Relaxed structures: P63/mmc Mg(10-10) on Pm-3n Nb3Pt(100)

5 cells of Mg(10-10) on 3 of Nb3Pt(100), with [0001] along [010]; the film is strained by −1.5% and −1.5% in the plane and +1.0% along its normal. The learned potential PET-MAD placed the film on the substrate, for up to three pairs of terminations. DFT then relaxed up to 6 Å on each side of the interface, with the rest of the substrate held and the rest of the film rigid, and the same atoms of each slab alone.

The interface (Mg50Nb45Pt15), relaxed in r2SCAN+rVV10:
110
Lattice="5.1591 0 0 0 15.4773 0 0 0 38.4" pbc="T T F"
Nb 5.145 2.563 6.579
Nb 5.145 7.723 6.579
Nb 5.145 12.882 6.579
Pt 5.155 5.148 7.677
Pt 5.155 10.307 7.677
Pt 5.155 15.466 7.677
Nb 2.571 1.307 7.787
Nb 2.576 3.851 7.781
Nb 2.571 6.466 7.787
Nb 2.576 9.01 7.781
Nb 2.571 11.625 7.787
Nb 2.576 14.169 7.781
Nb 0.001 2.571 9.005
Nb 0.001 7.73 9.005
Nb 0.001 12.889 9.005
Nb 1.292 5.154 10.242
Nb 3.872 5.157 10.247
Nb 1.292 10.313 10.242
Nb 3.872 10.316 10.247
Nb 1.292 15.472 10.242
Nb 3.872 15.475 10.247
Pt 2.583 2.578 10.3
Pt 2.583 7.737 10.3
Pt 2.583 12.896 10.3
Nb 0.005 2.58 11.595
Nb 0.005 7.739 11.595
Nb 0.005 12.898 11.595
Pt 0 0 12.844
Nb 2.58 1.29 12.844
Nb 2.58 3.869 12.844
Pt 0 5.159 12.844
Nb 2.58 6.449 12.844
Nb 2.58 9.028 12.844
Pt 0 10.318 12.844
Nb 2.58 11.608 12.844
Nb 2.58 14.188 12.844
Nb 0.003 2.567 14.172
Nb 0.003 7.749 14.168
Nb 0.004 12.898 14.242
Nb 1.31 5.156 15.343
Nb 3.853 5.156 15.34
Pt 2.584 7.741 15.448
Nb 1.304 10.345 15.384
Nb 3.866 10.345 15.381
Nb 3.866 15.45 15.383
Nb 1.304 15.45 15.385
Pt 2.584 2.574 15.452
Pt 2.586 12.897 15.498
Nb 0.005 7.675 16.749
Nb 0.005 2.642 16.758
Nb 0.013 12.893 16.943
Pt 0.006 0.117 17.746
Pt 5.155 5.163 17.695
Pt 0.006 10.191 17.741
Nb 2.586 1.332 17.966
Nb 2.581 3.88 18.026
Nb 2.581 6.437 18.019
Nb 2.586 8.985 17.963
Nb 2.594 11.593 18.041
Nb 2.593 14.197 18.037
Mg 0.016 2.146 19.672
Mg 0.016 8.123 19.66
Mg 0.028 11.402 19.991
Mg 0.027 14.333 19.975
Mg 0.041 5.131 20.223
Mg 2.607 0.424 20.895
Mg 2.607 9.841 20.901
Mg 2.607 12.875 20.919
Mg 2.607 3.488 21.006
Mg 2.607 6.767 21.007
Mg 0.028 0.499 22.742
Mg 0.029 9.758 22.746
Mg 0.027 3.546 22.816
Mg 0.027 6.714 22.817
Mg 0.028 12.869 22.773
Mg 2.607 5.129 23.744
Mg 2.608 11.328 23.742
Mg 2.608 14.41 23.742
Mg 2.608 2.006 23.762
Mg 2.608 8.252 23.762
Mg 0.027 2.035 25.602
Mg 0.027 5.13 25.602
Mg 0.027 8.226 25.602
Mg 0.027 11.321 25.602
Mg 0.027 14.416 25.602
Mg 2.607 0.486 26.538
Mg 2.607 3.581 26.538
Mg 2.607 6.677 26.538
Mg 2.607 9.772 26.538
Mg 2.607 12.868 26.538
Mg 0.031 0.486 28.375
Mg 0.031 3.582 28.375
Mg 0.031 6.677 28.375
Mg 0.031 9.773 28.375
Mg 0.031 12.868 28.375
Mg 2.609 2.034 29.273
Mg 2.609 5.129 29.273
Mg 2.609 8.225 29.273
Mg 2.609 11.32 29.273
Mg 2.609 14.416 29.273
Mg 0.032 2.03 31.172
Mg 0.032 5.125 31.172
Mg 0.032 8.221 31.172
Mg 0.032 11.316 31.172
Mg 0.032 14.412 31.172
Mg 2.612 0.483 31.992
Mg 2.612 3.578 31.992
Mg 2.612 6.674 31.992
Mg 2.612 9.769 31.992
Mg 2.612 12.865 31.992

The strained slab of P63/mmc Mg(10-10) alone (Mg50), relaxed in r2SCAN+rVV10:
50
Lattice="5.1591 0 0 0 15.4773 0 0 0 25.6" pbc="T T F"
Mg 0.04 2.026 6.815
Mg 0.04 5.122 6.815
Mg 0.04 8.217 6.815
Mg 0.04 11.313 6.815
Mg 0.04 14.408 6.815
Mg 2.619 0.478 7.622
Mg 2.619 3.574 7.622
Mg 2.619 6.669 7.622
Mg 2.619 9.765 7.622
Mg 2.619 12.86 7.622
Mg 0.038 0.479 9.562
Mg 0.038 3.575 9.562
Mg 0.038 6.67 9.562
Mg 0.038 9.766 9.562
Mg 0.038 12.861 9.562
Mg 2.617 2.027 10.457
Mg 2.617 5.122 10.457
Mg 2.617 8.218 10.457
Mg 2.617 11.313 10.457
Mg 2.617 14.409 10.457
Mg 0.035 2.027 12.331
Mg 0.035 5.123 12.331
Mg 0.035 8.218 12.331
Mg 0.035 11.314 12.331
Mg 0.035 14.409 12.331
Mg 2.615 0.479 13.267
Mg 2.615 3.574 13.267
Mg 2.615 6.67 13.267
Mg 2.615 9.765 13.267
Mg 2.615 12.861 13.267
Mg 0.039 0.479 15.104
Mg 0.039 3.575 15.104
Mg 0.039 6.67 15.104
Mg 0.039 9.766 15.104
Mg 0.039 12.861 15.104
Mg 2.617 2.027 16.002
Mg 2.617 5.122 16.002
Mg 2.617 8.218 16.002
Mg 2.617 11.313 16.002
Mg 2.617 14.409 16.002
Mg 0.04 2.022 17.902
Mg 0.04 5.118 17.902
Mg 0.04 8.213 17.902
Mg 0.04 11.309 17.902
Mg 0.04 14.404 17.902
Mg 2.62 0.476 18.721
Mg 2.62 3.571 18.721
Mg 2.62 6.667 18.721
Mg 2.62 9.762 18.721
Mg 2.62 12.858 18.721

The interface (Mg50Nb45Pt15), relaxed in r2SCAN+rVV10:
110
Lattice="5.1591 0 0 0 15.4773 0 0 0 38.4" pbc="T T F"
Nb 1.264 0.015 6.864
Nb 3.894 0.017 6.865
Pt 2.569 2.593 6.916
Nb 1.264 5.174 6.864
Nb 3.894 5.176 6.865
Pt 2.569 7.752 6.916
Nb 1.264 10.334 6.864
Nb 3.894 10.335 6.865
Pt 2.569 12.912 6.916
Nb 5.152 2.59 7.866
Nb 5.152 7.749 7.866
Nb 5.152 12.908 7.866
Pt 5.157 0.004 9.347
Nb 2.575 1.294 9.343
Nb 2.574 3.88 9.342
Pt 5.157 5.163 9.347
Nb 2.575 6.453 9.343
Nb 2.574 9.039 9.342
Pt 5.157 10.322 9.347
Nb 2.575 11.612 9.343
Nb 2.574 14.198 9.342
Nb 5.155 2.582 10.527
Nb 5.155 7.741 10.527
Nb 5.155 12.9 10.527
Nb 1.29 0 11.874
Nb 3.869 0 11.874
Pt 2.58 2.579 11.874
Nb 1.29 5.159 11.874
Nb 3.869 5.159 11.874
Pt 2.58 7.739 11.874
Nb 1.29 10.318 11.874
Nb 3.869 10.318 11.874
Pt 2.58 12.898 11.874
Nb 5.158 2.593 13.129
Nb 5.159 7.726 13.129
Nb 0 12.897 13.077
Pt 0 0.026 14.428
Pt 5.159 5.16 14.45
Pt 0 10.293 14.429
Nb 2.579 11.591 14.419
Nb 2.579 14.207 14.419
Nb 2.58 1.297 14.498
Nb 2.579 3.869 14.505
Nb 2.579 6.452 14.506
Nb 2.579 9.023 14.498
Nb 5.157 12.899 15.578
Nb 0 2.581 15.712
Nb 5.158 7.739 15.712
Pt 2.578 12.899 16.887
Pt 2.579 2.535 17.032
Pt 2.579 7.784 17.033
Nb 1.259 10.381 17.017
Nb 3.898 10.382 17.017
Nb 1.259 15.416 17.015
Nb 3.898 15.416 17.015
Nb 1.263 5.16 17.068
Nb 3.895 5.159 17.067
Nb 5.158 12.9 18.039
Nb 0 2.481 18.225
Nb 5.158 7.838 18.226
Mg 2.579 3.677 19.533
Mg 2.579 6.638 19.533
Mg 2.579 0.86 19.568
Mg 2.579 9.453 19.568
Mg 2.578 12.892 19.578
Mg 5.158 5.158 19.953
Mg 5.158 10.956 20.195
Mg 5.158 14.834 20.202
Mg 5.157 2.31 21.028
Mg 5.157 8.007 21.028
Mg 2.577 11.309 22.349
Mg 2.577 14.478 22.349
Mg 2.577 5.155 22.36
Mg 2.578 2.078 22.569
Mg 2.577 8.232 22.569
Mg 5.157 12.894 23.207
Mg 5.157 0.474 23.454
Mg 5.157 9.837 23.455
Mg 5.157 3.653 23.588
Mg 5.157 6.656 23.586
Mg 2.577 0.512 25.324
Mg 2.577 3.608 25.324
Mg 2.577 6.703 25.324
Mg 2.577 9.799 25.324
Mg 2.577 12.894 25.324
Mg 5.156 2.059 26.26
Mg 5.156 5.154 26.26
Mg 5.156 8.25 26.26
Mg 5.156 11.345 26.26
Mg 5.156 14.441 26.26
Mg 2.58 2.059 28.096
Mg 2.58 5.155 28.096
Mg 2.58 8.25 28.096
Mg 2.58 11.346 28.096
Mg 2.58 14.441 28.096
Mg 0 0.512 28.995
Mg 0 3.607 28.995
Mg 0 6.702 28.995
Mg 0 9.798 28.995
Mg 0 12.893 28.995
Mg 2.582 0.507 30.895
Mg 2.582 3.603 30.895
Mg 2.582 6.698 30.895
Mg 2.582 9.794 30.895
Mg 2.582 12.889 30.895
Mg 0.003 2.056 31.714
Mg 0.003 5.152 31.714
Mg 0.003 8.247 31.714
Mg 0.003 11.342 31.714
Mg 0.003 14.438 31.714
